Relaxed surfaces of Na2U2O7 (C2/m)

Miller indices refer to the conventional cell with roughly a = 12.8 Å, b = 7.8 Å, c = 6.9 Å, beta = 111.5°. A slab's termination, or an adsorbate's site, needn't be the most stable one. Unless it was free, the lattice is the bulk crystal's, which may come from another functional.

A (100) slab (8 Na, 28 O and 8 U atoms), relaxed in r2SCAN with the first 12 atoms held:
44
Lattice="6.9019 0 0 0 7.8053 0 0 0 27.3257" pbc="T T F"
O 4.96 3.903 12.409
O 1.15 2.264 12.528
O 1.15 5.541 12.528
O 4.496 0 12.649
Na 2.359 0 13.663
Na 5.81 1.987 13.663
Na 2.359 3.903 13.663
Na 5.81 5.819 13.663
O 0.221 0 14.677
O 3.567 2.264 14.798
O 3.567 5.541 14.798
O 6.66 3.903 14.917
Na 0.214 3.804 8.064
Na 3.473 5.828 8.21
O 4.884 4.015 8.708
O 1.159 1.814 8.842
O 1.256 5.867 8.773
O 4.259 7.778 8.974
O 0.278 3.902 10.356
U 4.885 3.885 10.582
O 3.333 5.467 10.584
U 1.184 1.946 10.686
O 3.353 2.32 10.662
U 1.169 5.838 10.676
U 4.388 0.028 10.792
O 5.898 1.619 10.777
O 5.919 6.214 10.761
O 2.063 7.784 11.091
O 2.635 0.012 16.168
O 5.805 1.684 16.522
U 0.35 7.803 16.534
U 3.613 1.922 16.627
O 1.232 5.615 16.623
U 3.45 5.825 16.64
O 5.56 6.451 16.701
O 1.5 2.428 16.784
U 6.724 3.891 16.758
O 4.426 3.894 16.996
O 0.384 0.147 18.4
O 3.626 1.496 18.469
O 3.398 6.151 18.453
O 6.854 3.803 18.583
Na 5.072 7.532 19.022
Na 1.448 2.079 19.114

A (100) slab (8 Na, 28 O and 8 U atoms), relaxed in r2SCAN with the first 16 atoms held:
44
Lattice="6.9019 0 0 0 7.8053 0 0 0 26.3115" pbc="T T F"
U 4.38 0 10.798
O 5.912 1.593 10.768
O 5.912 6.212 10.768
O 2.063 0 11.151
O 4.96 3.903 12.409
O 1.15 2.264 12.528
O 1.15 5.541 12.528
O 4.496 0 12.649
Na 2.359 0 13.663
Na 5.81 1.987 13.663
Na 2.359 3.903 13.663
Na 5.81 5.819 13.663
O 0.221 0 14.677
O 3.567 2.264 14.798
O 3.567 5.541 14.798
O 6.66 3.903 14.917
Na 0.176 3.903 8.088
Na 3.425 1.982 8.251
Na 3.425 5.823 8.251
Na 6.662 0 8.351
O 4.809 3.903 8.616
O 1.159 1.77 8.714
O 1.159 6.035 8.714
O 4.39 0 8.822
O 0.316 3.903 10.309
O 3.331 2.308 10.522
O 3.331 5.498 10.522
U 4.891 3.903 10.589
U 1.173 1.951 10.709
U 1.173 5.855 10.709
O 2.662 0 16.137
O 5.697 1.601 16.531
O 5.697 6.204 16.531
U 0.335 0 16.555
O 1.381 2.326 16.642
O 1.381 5.479 16.642
U 3.531 1.942 16.656
U 3.531 5.863 16.656
U 6.726 3.903 16.771
O 4.355 3.903 16.977
O 0.473 0 18.312
O 3.511 1.525 18.391
O 3.511 6.281 18.391
O 6.747 3.903 18.536

A (110) slab (8 Na, 28 O and 8 U atoms), relaxed in r2SCAN with the first 15 atoms held:
44
Lattice="6.9019 0 0 2.3587 7.1181 0 0 0 28.5354" pbc="T T F"
O 3.348 5.434 11.976
O 4.765 2.988 12.278
O 8.052 7.067 12.993
O 7.198 4.241 13.099
U 4.88 4.536 13.293
Na 3.451 1.051 13.383
O 1.209 1.848 14.238
O 4.96 6.069 14.298
O 3.348 3.687 14.641
Na 0 0 14.986
U 1.179 3.559 14.986
O 5.912 3.431 15.33
O 4.301 1.049 15.673
O 8.052 5.27 15.733
Na 5.81 6.068 16.588
O 8.332 6.109 7.621
U 5.994 0.661 8.39
O 1.175 0.762 8.383
Na 6.642 4.668 8.569
O 5.802 2.444 8.986
O 4.123 0.097 9.249
O 4.414 5.244 9.233
U 4.49 6.868 10.12
Na 3.511 3.254 10.171
O 6.704 0.089 10.378
O 8.075 4.381 10.4
O 2.267 1.345 11.112
Na 6.972 2.303 11.396
U 8.069 5.766 11.662
O 5.869 5.881 11.667
U 4.363 2.646 16.571
O 2.071 2.832 16.885
O 1.253 0.008 17.148
O 4.479 4.188 17.634
O 5.964 1.72 17.984
Na 2.304 5.159 17.973
U 1.248 1.431 18.356
O 3.426 1.255 18.565
O 7.097 5.97 18.866
Na 6.007 3.891 19.438
O 1.173 2.877 19.502
U 5.052 0.536 19.673
O 0.161 0.088 19.758
O 5.168 2.073 20.674

A (11-1) slab (12 Na, 42 O and 12 U atoms), relaxed in r2SCAN with the first 28 atoms held:
66
Lattice="7.4987 0 0 1.2655 8.349 0 0 0 30.5468" pbc="T T F"
Na 5.416 3.089 12.136
O 2.946 1.527 12.196
U 1.658 3.322 12.284
O 7.676 2.283 12.592
O 5.384 7.531 12.832
O 8.336 7.496 12.96
Na 3.297 6.217 13.394
U 7.046 6.217 13.394
O 5.756 4.937 13.828
O 1.209 4.903 13.956
O 5.15 1.802 14.196
U 3.67 0.762 14.504
O 2.382 2.557 14.591
Na 7.41 0.996 14.651
O 3.429 8.083 14.842
O 6.615 7.353 15.227
O 3.194 5.023 15.931
O 7.462 3.147 15.979
U 1.578 4.085 15.955
Na 5.328 4.085 15.955
O 4.041 0.816 16.683
O 7.226 0.087 17.068
O 8.273 5.612 17.319
Na 3.245 7.174 17.259
U 6.986 7.407 17.406
O 5.505 6.367 17.715
O 1.948 3.267 17.955
O 4.899 3.232 18.082
O 2.992 3.562 7.816
O 7.606 3.742 7.778
U 1.644 2.35 8.169
O 0.304 1.104 8.512
Na 5.463 2.021 8.575
O 3.157 1.074 8.909
O 1.107 6.099 9.252
U 7.163 4.983 9.512
Na 3.417 5.24 9.646
O 5.668 3.899 9.849
O 5.824 6.66 9.752
O 1.288 3.314 10.113
Na 8.687 8.179 10.512
U 3.684 -0.001 10.735
O 5.332 0.898 10.698
O 3.333 7.417 10.834
O 7.555 4.998 11.692
O 3.174 4.357 11.984
Na 7.196 2.157 18.17
U 3.61 1.924 18.476
O 2.326 0.646 18.928
O 5.293 0.632 19.176
O 2.935 5.932 19.316
U 1.479 4.831 19.609
Na 5.203 5.079 19.7
O 7.637 6.624 19.835
O 7.472 3.767 19.929
O 3.1 3.155 20.223
Na 2.985 7.84 20.786
O 5.173 7.232 21.095
U 6.793 8.108 21.145
O 7.217 0.493 21.417
O 1.995 4.826 21.771
Na 7.101 2.772 21.978
O 4.675 1.47 22.09
O 4.919 4.233 22.111
U 3.355 3.255 22.308
O 1.892 2.233 22.753
